Relaxed structures: amorphous Ti47Hf30Zr23 oxide

A learned potential made each cell by melting and quenching, and DFT then relaxed it at 0 K.

A cell of the glass, with its volume free (Hf10O68Ti16Zr8), relaxed in r2SCAN+rVV10:
102
Lattice="10.5533 0 0 0 10.5533 0 0 0 10.5533" pbc="T T T"
Ti 3.032 3.498 0.017
Zr 2.06 0.626 0.052
O 1.933 5.114 0.184
O 6.686 7.41 0.231
O 6.493 2.765 0.322
O 8.815 1.895 0.496
O 6.493 0.18 0.736
Hf 5.443 8.976 0.821
O 3.616 9.966 0.802
O 1.74 2.329 1.134
Hf 0.167 5.502 1.077
Hf 3.547 6.125 1.111
O 9.036 8.981 1.09
O 1.196 9.593 1.126
O 8.424 5.554 1.158
Ti 7.418 1.65 1.517
O 5.553 5.558 1.687
O 3.57 4.087 1.764
Ti 7.069 6.52 1.976
O 4.201 7.821 2.037
O 1.852 6.904 2.099
O 10.267 3.678 2.158
Hf 2.625 9.057 2.472
O 5.006 1.744 2.585
O 6.715 8.363 2.582
O 7.412 3.221 2.747
Hf 5.366 3.723 2.664
Ti 8.775 9.393 2.843
Ti 1.328 2.643 3.009
O 10.098 6.094 2.971
O 2.218 0.503 3.12
Ti 8.843 4.471 3.06
O 7.79 0.483 3.225
O 10.375 9.832 3.374
O 7.45 5.816 3.641
O 1.529 4.437 3.767
O 4.242 9.733 3.795
Ti 4.017 1.001 3.919
O 2.901 2.539 4.19
Zr 1.162 6.472 4.161
O 0.253 1.885 4.285
O 4.744 4.469 4.329
O 8.525 8.266 4.29
O 1.925 8.505 4.378
Ti 6.745 8.161 4.6
O 9.268 4.152 4.791
O 4.806 7.589 4.861
Ti 7.362 0.75 5.036
Zr 0.786 10.463 5.037
O 5.536 1.455 5.154
Ti 2.691 4.065 5.298
O 2.855 5.876 5.393
Ti 3.559 8.863 5.536
O 2.861 0.221 5.721
O 10.475 6.569 5.706
O 6.762 9.645 5.741
O 9.123 0.506 5.778
Hf 5.062 5.807 5.84
O 7.641 2.359 5.901
O 6.898 6.913 5.923
Zr 9.799 2.543 6.119
Zr 8.562 5.659 6.093
O 6.553 4.532 6.437
O 1.346 3.461 6.489
O 3.993 3.455 6.585
O 0.057 9.256 6.593
Ti 5.887 2.749 6.671
O 0.713 1.1 6.869
O 2.43 8.106 6.893
O 4.615 9.153 7.027
Zr 2.733 1.7 7.331
O 9.487 4.229 7.313
Hf 0.414 7.564 7.6
O 4.778 1.371 7.675
O 4.605 6.274 7.727
Ti 6.365 9.284 7.749
O 9.121 6.597 7.784
Hf 9.619 0.041 7.936
O 1.31 5.747 8.083
O 9.347 2.046 8.246
O 7.5 0.049 8.255
Ti 0.628 4.213 8.343
O 6.692 2.682 8.374
O 6.807 7.713 8.399
Hf 3.345 8.71 8.636
O 2.716 0.109 8.694
O 9.404 8.739 8.867
O 1.949 2.884 8.984
Ti 5.472 6.052 9.244
O 7.203 5.219 9.275
O 1.477 8.31 9.27
O 5.255 9.662 9.338
Zr 5.685 1.259 9.527
Zr 8.293 3.282 9.553
Hf 8.344 6.914 9.611
O 0.219 0.158 9.669
O 10.025 4.404 9.883
O 4.371 4.753 9.969
O 4.197 7.384 10.091
O 3.922 1.893 10.309
O 10.214 7.029 10.474
Ti 10.511 8.97 10.465

A cell of the glass, with its volume free (Hf10O68Ti16Zr8), relaxed in r2SCAN+rVV10:
102
Lattice="10.6163 0 0 0 10.6163 0 0 0 10.6163" pbc="T T T"
O 7.405 1.889 0.084
O 10.188 8.265 0.119
O 3.607 5.608 0.22
Ti 5.504 2.293 0.256
Ti 8.124 5.965 0.626
O 3.969 9.225 0.56
Hf 10.349 3.828 0.98
O 10.064 5.9 1.076
O 1.591 2.98 1.192
O 6.842 9.779 1.19
O 4.049 2.857 1.262
Hf 3.417 7.347 1.265
O 8.245 4.265 1.445
O 1.075 9.605 1.377
Ti 2.671 10.337 1.433
Hf 8.268 0.622 1.668
O 8.098 7.409 1.721
O 9.706 2.123 1.961
O 1.454 6.987 2.036
Ti 10.095 7.918 1.969
O 5.34 7.372 2.07
O 6.42 1.842 2.34
O 9.297 9.492 2.504
Ti 6.624 8.457 2.572
Ti 7.159 3.557 2.728
O 2.809 0.846 2.924
O 5.832 4.651 2.945
O 3.128 8.759 2.86
Zr 2.701 3.113 2.952
O 0.368 4.205 3.091
O 2.965 5.135 3.352
Ti 1.101 5.867 3.517
O 9.999 6.83 3.574
O 5.576 9.768 3.554
O 8.467 0.88 3.732
Ti 5.286 1.143 4.042
Hf 10.083 2.236 3.998
O 4.383 2.728 4.044
O 8.355 3.488 4.113
O 7.674 8.23 4.201
Ti 3.987 8.88 4.406
O 0.238 0.234 4.504
O 1.496 2.376 4.471
Zr 9.012 9.788 4.635
Zr 4.896 5.212 4.695
Ti 2.091 0.517 4.823
O 4.524 7.221 4.881
O 4.046 0.158 5.133
O 6.98 5.591 5.075
Hf 8.615 6.694 5.246
O 6.5 1.535 5.274
O 1.259 6.271 5.326
O 2.189 9.209 5.357
O 9.964 8.348 5.781
O 9.707 2.284 6.039
O 3.2 4.496 6.017
Zr 7.652 3.607 6.085
O 5.655 3.84 6.105
O 9.333 5.019 6.199
O 7.87 9.998 6.37
O 1.983 1.077 6.634
Ti 1.815 5.366 6.851
Zr 1.108 8.361 6.87
O 7.843 7.346 7.077
Zr 6.324 0.588 7.153
Ti 0.543 2.103 7.175
O 2.698 7.098 7.339
O 4.656 1.708 7.39
O 0.631 3.93 7.441
Hf 4.309 3.676 7.61
O 7.592 2.141 7.719
O 5.048 5.689 7.842
O 7.696 4.653 7.906
O 0.334 6.383 7.93
Ti 8.353 8.952 7.925
Ti 9.566 4.852 8.113
O 4.952 9.881 8.081
O 10.114 8.991 8.32
O 1.847 9.674 8.276
Zr 3.269 0.542 8.496
O 10.413 1.11 8.48
O 2.824 4.912 8.52
Hf 6.753 6.362 8.626
O 2.645 2.501 8.717
O 7.425 10.526 8.819
Ti 3.631 6.593 8.904
Ti 8.609 1.681 9.273
O 7.416 8.196 9.387
O 8.997 6.088 9.456
O 5.046 7.553 9.545
O 9.413 3.348 9.575
O 4.972 3.448 9.583
Hf 0.453 10.04 9.938
Hf 0.454 6.617 9.986
O 2.25 7.523 10.01
Zr 5.791 9.428 9.978
O 4.891 0.796 10.129
O 0.95 4.674 10.156
O 2.197 0.498 10.375
Hf 2.841 3.763 10.351
O 6.606 5.596 10.455
O 9.421 0.381 10.599

A cell of the glass, with its volume free (Hf10O66Ti16Zr7), relaxed in r2SCAN+rVV10:
99
Lattice="10.4086 0 0 0 10.4086 0 0 0 10.4086" pbc="T T T"
O 7.518 3.844 0.005
O 1.465 9.409 0.103
O 4.906 2.515 0.186
O 6.943 9.294 0.23
Ti 4.875 6.82 0.5
O 9.302 8.852 0.483
Hf 0.685 5.097 0.723
O 9.177 6.132 0.705
Zr 4.559 0.532 0.994
O 2.695 1.323 1.048
O 6.731 6.539 0.97
Ti 1.06 0.796 1.147
O 9.21 1.188 1.058
Hf 3.817 3.968 1.277
Ti 0.38 8.295 1.384
O 4.797 8.466 1.376
O 9.695 3.761 1.508
Hf 7.839 4.919 1.748
O 3.828 6.013 1.72
Zr 8.029 10.101 1.82
O 6.325 0.979 1.907
O 1.106 6.699 2.013
O 2.004 4.377 2.214
O 1.052 9.639 2.399
O 5.722 4.427 2.541
O 4.178 2.421 2.672
O 3.927 10.129 2.813
O 7.635 3.103 2.879
O 0.679 1.536 2.971
Ti 9.427 2.48 2.995
O 9.331 8.642 2.957
Ti 5.887 2.333 3.233
Ti 4.898 8.409 3.239
O 8.824 5.771 3.42
Ti 2.254 5.887 3.401
O 8.699 0.795 3.545
O 6.797 9.238 3.474
O 6.043 6.88 3.623
O 3.359 7.527 3.767
Ti 5.505 5.182 4.232
Zr 8.033 7.572 4.2
Hf 0.048 10.191 4.16
Ti 3.599 0.248 4.505
O 5.623 1.015 4.501
O 9.562 3.422 4.613
O 1.448 4.445 4.647
O 3.704 5.235 4.554
O 1.11 6.809 4.65
Ti 10.115 5.411 4.896
O 2.001 9.675 4.887
O 5.235 3.397 4.995
O 4.532 9.25 5.145
O 8.947 9.418 5.447
Hf 6.94 10.199 5.43
O 6.914 5.189 5.519
Zr 2.935 3.619 5.776
O 9.05 6.747 5.757
Zr 2.755 7.897 5.783
O 0.096 0.894 5.853
O 3.346 1.568 5.85
O 6.857 8.099 5.888
O 7.822 1.61 6.018
Zr 6.655 3.227 6.518
Hf 9.772 2.665 6.558
O 4.407 6.819 6.636
O 10.16 4.807 6.668
O 1.355 2.979 7.075
Hf 7.26 6.582 7.075
O 5.978 10.345 7.213
O 1.644 6.851 7.337
Ti 9.637 10.11 7.256
O 3.365 4.468 7.538
O 3.086 9.209 7.45
Zr 4.072 0.581 7.643
O 8.262 3.428 7.813
O 0.476 9.094 7.841
O 5.381 2.447 7.857
O 6.08 4.883 7.859
Ti 0.147 5.911 8.112
Ti 4.433 5.859 8.123
O 9.68 1.335 8.205
O 8.211 9.345 8.261
O 8.875 6.617 8.378
O 2.897 1.639 8.805
O 6.35 7.255 8.792
Ti 1.792 2.992 8.916
Hf 1.999 8.274 8.936
Ti 6.745 10.224 8.992
O 0.046 4.325 9.205
Ti 5.97 3.416 9.431
O 3.696 7.13 9.423
O 7.259 1.456 9.483
O 4.819 10.311 9.486
Hf 9.05 2.525 9.791
O 0.87 6.772 9.789
Hf 7.997 7.499 10.047
O 4.969 4.929 10.087
O 0.68 2.095 10.165
O 2.411 4.229 10.177

A cell of the glass, with its volume free (Hf10O66Ti15Zr8), relaxed in r2SCAN+rVV10:
99
Lattice="10.6325 0 0 0 10.6325 0 0 0 10.6325" pbc="T T T"
O 7.494 5.786 0.234
O 10.044 10.141 0.349
O 1.272 1.379 0.474
O 4.866 4.591 0.486
Ti 1.208 9.976 0.455
O 10.082 7.364 0.581
Hf 5.544 6.562 0.668
Hf 8.489 4.109 0.847
O 4.66 8.477 0.877
O 7.11 8.119 0.97
O 1.293 5.812 1.148
O 10.348 3.512 1.236
O 1.805 8.251 1.194
O 3.494 2.363 1.304
Hf 5.601 2.815 1.337
Zr 2.924 4.544 1.298
O 7.901 0.096 1.782
O 3.818 6.368 2.034
Zr 6.184 9.77 1.967
O 7.212 3.515 2.257
Hf 1.854 1.551 2.437
O 9.101 5.423 2.374
Ti 0.381 7.1 2.396
O 1.163 10.294 2.35
Ti 3.312 8.198 2.51
O 6.263 6.158 2.645
Hf 9.678 10.54 2.592
O 5.694 1.197 2.673
O 1.836 3.604 2.873
O 4.35 4.033 3.026
O 10.498 1.738 3.063
O 9.787 8.484 3.065
O 4.245 9.672 3.074
Hf 10.404 3.86 3.378
O 1.778 7.837 3.578
Ti 7.762 5.519 3.679
O 0.504 5.796 3.705
Ti 4.836 5.626 3.813
O 6.665 9.146 3.847
O 3.212 1.481 3.959
O 4.241 7.459 4.159
Ti 5.1 1.226 4.382
O 8.64 3.967 4.464
O 9.164 10.466 4.618
O 8.317 6.87 4.705
Hf 2.922 3.381 4.783
O 6.256 4.975 4.876
Ti 9.092 8.506 4.945
Ti 5.22 8.803 4.915
O 3.171 5.354 5.024
O 0.832 3.217 5.088
O 4.989 2.781 5.261
Hf 1.633 6.705 5.325
O 6.904 1.271 5.376
O 4.597 10.497 5.677
Hf 7.223 3.357 5.85
O 0.039 8.306 5.781
O 1.613 0.241 6.163
Ti 8.305 0.445 6.196
O 0.204 5.724 6.298
O 5.743 7.851 6.304
O 9.069 2.106 6.383
O 8.063 9.161 6.473
O 2.687 2.486 6.572
Ti 3.382 0.751 6.832
Zr 0.556 2.024 6.759
O 2.371 7.78 6.798
O 8.203 4.748 7.056
Zr 1.162 9.253 7.334
O 10.046 0.006 7.713
O 6.327 3.299 7.746
Ti 9.964 5.296 7.754
O 0.226 3.644 7.918
Zr 6.876 8.139 7.947
O 3.052 9.999 7.975
O 7.461 0.691 8.238
O 4.429 1.547 8.259
O 8.405 6.712 8.596
O 1.454 1.583 8.673
Ti 6.196 1.821 8.922
Zr 7.179 4.91 8.853
O 0.496 6.224 8.885
O 5.533 9.237 8.856
O 5.887 6.549 9.134
Ti 9.082 0.114 9.283
O 1.287 8.808 9.424
O 8.246 9.041 9.401
Zr 3.764 8.785 9.534
O 9.208 4.386 9.568
O 9.315 1.749 9.93
Hf 0.29 2.986 9.89
O 3.177 6.857 9.925
Zr 3.129 1.704 9.952
O 6.915 3.209 10.229
O 2.234 3.678 10.182
Ti 1.352 6.961 10.226
Ti 8.473 7.51 10.482
O 5.37 1.312 10.55
O 3.062 10.388 10.619

A cell of the glass, with its volume free (Hf10O68Ti16Zr8), relaxed in r2SCAN+rVV10:
102
Lattice="10.7838 0 0 0 10.7838 0 0 0 10.7838" pbc="T T T"
Ti 6.885 0.127 0.222
O 2.729 2.734 0.334
O 2.35 5.366 0.365
Hf 9.563 9.161 0.424
O 2.601 8.223 0.537
Hf 1.926 0.804 0.592
O 8.209 7.615 0.571
O 3.974 0.376 0.821
Zr 0.805 4.013 0.826
O 0.276 2.098 0.862
O 5.984 9.45 0.879
O 9.813 5.012 1.062
O 5.551 3.562 1.25
O 8.518 10.768 1.238
Hf 6.354 7.366 1.325
O 0.425 10.391 1.325
Ti 2.794 6.709 1.518
O 6.296 1.206 1.655
Ti 4.47 1.893 1.837
O 4.526 6.349 2.129
O 8.603 2.639 2.222
Zr 9.977 1.018 2.259
O 6.993 5.675 2.384
O 9.748 8.582 2.422
O 2.567 1.411 2.503
Hf 8.649 4.603 2.769
O 1.583 6.83 2.843
O 3.818 3.521 2.923
O 1.112 3.773 2.88
Ti 5.277 4.764 2.987
O 6.56 8.215 3.15
Ti 0.007 7.767 3.484
O 4.908 1.413 3.587
Zr 7.138 1.633 3.591
O 10.042 5.989 3.572
Ti 2.357 2.63 3.836
O 6.729 3.694 3.758
O 8.919 0.732 4.001
O 0.519 1.325 4.017
O 9.665 3.773 4.335
O 1.202 9.213 4.266
Ti 0.502 4.757 4.488
Ti 6.339 8.93 4.727
O 2.501 4.525 4.849
O 4.995 5.125 4.764
O 6.498 10.77 4.787
O 2.793 1.09 5.126
O 4.545 9.197 5.169
Ti 1.275 10.76 5.182
Ti 4.683 0.604 5.275
O 10.221 7.956 5.354
Hf 9.738 2.079 5.46
O 7.763 2.414 5.518
O 0.717 3.241 5.786
Hf 6.508 4.054 5.922
O 7.925 5.42 5.949
O 0.424 5.841 6.037
O 5.22 2.157 6.096
Ti 3.523 5.42 6.093
O 2.981 7.172 6.106
O 7.336 8.219 6.059
Ti 1.181 7.9 6.166
O 10.65 0.42 6.458
O 2.052 9.579 6.602
Zr 8.97 6.922 6.721
Ti 3.858 8.973 6.988
O 5.148 5.407 7.144
O 4.445 10.725 7.124
O 9.622 2.921 7.429
O 7.539 0.186 7.545
Zr 0.413 4.353 7.556
O 2.531 4.709 7.61
O 9.06 8.86 7.639
O 0.698 7.703 7.827
O 5.523 8.319 7.828
O 6.771 3.266 7.863
Ti 7.232 9.195 8.043
Zr 5.558 1.469 8.113
Hf 9.603 10.706 8.15
O 9.783 5.665 8.276
O 7.629 7.006 8.529
O 3.875 2.245 8.697
O 3.249 8.304 8.671
Ti 8.369 2.719 8.812
Hf 5.711 6.474 8.829
Hf 3.056 3.835 9.441
O 5.676 10.536 9.388
O 9.21 1.327 9.508
O 0.914 3.848 9.48
O 4.862 4.679 9.637
Hf 1.394 8.505 9.564
O 10.724 9.893 9.562
O 8.057 9.701 9.779
O 6.655 2.01 9.947
O 2.396 10.347 9.855
O 8.346 4.003 10.041
Zr 8.953 6.087 10.149
Zr 4.257 9.436 10.357
Ti 6.335 3.881 10.474
O 5.047 7.499 10.452
O 10.617 7.458 10.465
O 6.831 5.733 10.555

A cell of the glass, with its volume free (Hf10O66Ti16Zr7), relaxed in r2SCAN+rVV10:
99
Lattice="10.5541 0 0 0 10.5541 0 0 0 10.5541" pbc="T T T"
O 8.367 1.088 0.143
Ti 2.846 5.337 0.102
O 7.501 5.732 0.276
O 7.278 8.57 0.373
O 4.676 5.676 0.692
Ti 2.118 2.597 0.932
Hf 4.147 9.999 0.891
Ti 9.915 0.507 1.02
O 1.976 6.567 0.964
O 6.158 2.816 1.161
Ti 7.61 4.107 1.194
O 9.58 7.595 1.258
Zr 0.109 5.837 1.417
O 3.245 3.942 1.553
O 3.077 1.215 1.708
O 9.335 4.279 1.719
O 5.884 0.205 1.915
O 5.19 8.233 1.884
O 0.576 1.941 1.97
Ti 6.915 9.142 2.067
O 8.514 10.098 2.232
O 0.43 9.905 2.252
Ti 4.676 4.905 2.447
O 6.577 5.211 2.487
O 3.021 9.489 2.571
Ti 6.218 1.869 2.885
O 7.903 2.435 2.987
O 0.924 4.475 3.042
Zr 9.718 8.566 3.119
O 3.585 6.132 3.242
Hf 1.741 0.53 3.263
O 0.247 6.84 3.254
O 7.657 7.843 3.298
Zr 9.929 3.138 3.474
O 5.008 3.353 3.492
Ti 3.806 8.117 3.517
Ti 7.332 6.122 4.044
O 10.43 1.252 4.198
O 8.663 4.81 4.259
Hf 1.732 5.873 4.324
O 5.364 1.122 4.394
O 4.953 8.934 4.549
O 2.311 7.868 4.592
O 2.441 1.947 4.656
O 5.77 5.871 4.81
Hf 4.159 2.696 5.196
O 9.68 8.547 5.179
O 1.631 10.256 5.173
O 2.833 4.408 5.333
O 10.339 3.431 5.49
O 7.936 6.517 5.94
O 7.508 10.161 5.879
O 7.604 2.981 5.96
Zr 5.585 10.207 5.977
Hf 0.677 1.47 6.055
Ti 8.786 4.346 6.105
O 0.961 6.349 6.126
Zr 0.901 8.688 6.189
O 3.881 6.639 6.583
O 5.049 1.624 6.797
O 4.825 4.106 6.794
Hf 8.224 8.513 6.771
Zr 6.044 6.202 6.851
O 6.077 8.266 6.939
Ti 3.236 4.996 7.032
O 10.439 10.413 7.093
Ti 6.411 2.798 7.435
O 2.197 1.631 7.548
O 4.06 9.939 7.497
O 10.235 2.283 7.746
O 7.209 4.639 7.67
O 9.64 4.978 7.71
O 1.609 4.267 7.762
O 9.951 7.819 7.811
O 1.849 8.134 7.91
Hf 0.695 6.225 8.133
Zr 3.814 8.025 8.196
O 7.471 1.548 8.321
O 8.23 9.546 8.529
Hf 9.355 0.69 8.74
Ti 3.549 0.795 8.745
O 5.161 6.397 8.71
Ti 1.189 2.759 8.793
O 7.625 6.978 8.758
O 2.707 6.026 8.914
O 5.664 3.073 9.12
Ti 8.345 5.169 9.098
O 2.885 2.418 9.779
Hf 9.059 8.116 9.844
O 10.028 6.17 9.854
O 2.754 10.31 9.88
O 5.123 0.658 9.958
O 8.115 3.562 10.006
O 0.347 1.612 10.076
Ti 6.571 1.85 10.059
O 4.499 8.474 10.056
O 10.133 9.825 10.222
Hf 5.94 7.046 10.415
O 1.255 4.204 10.536
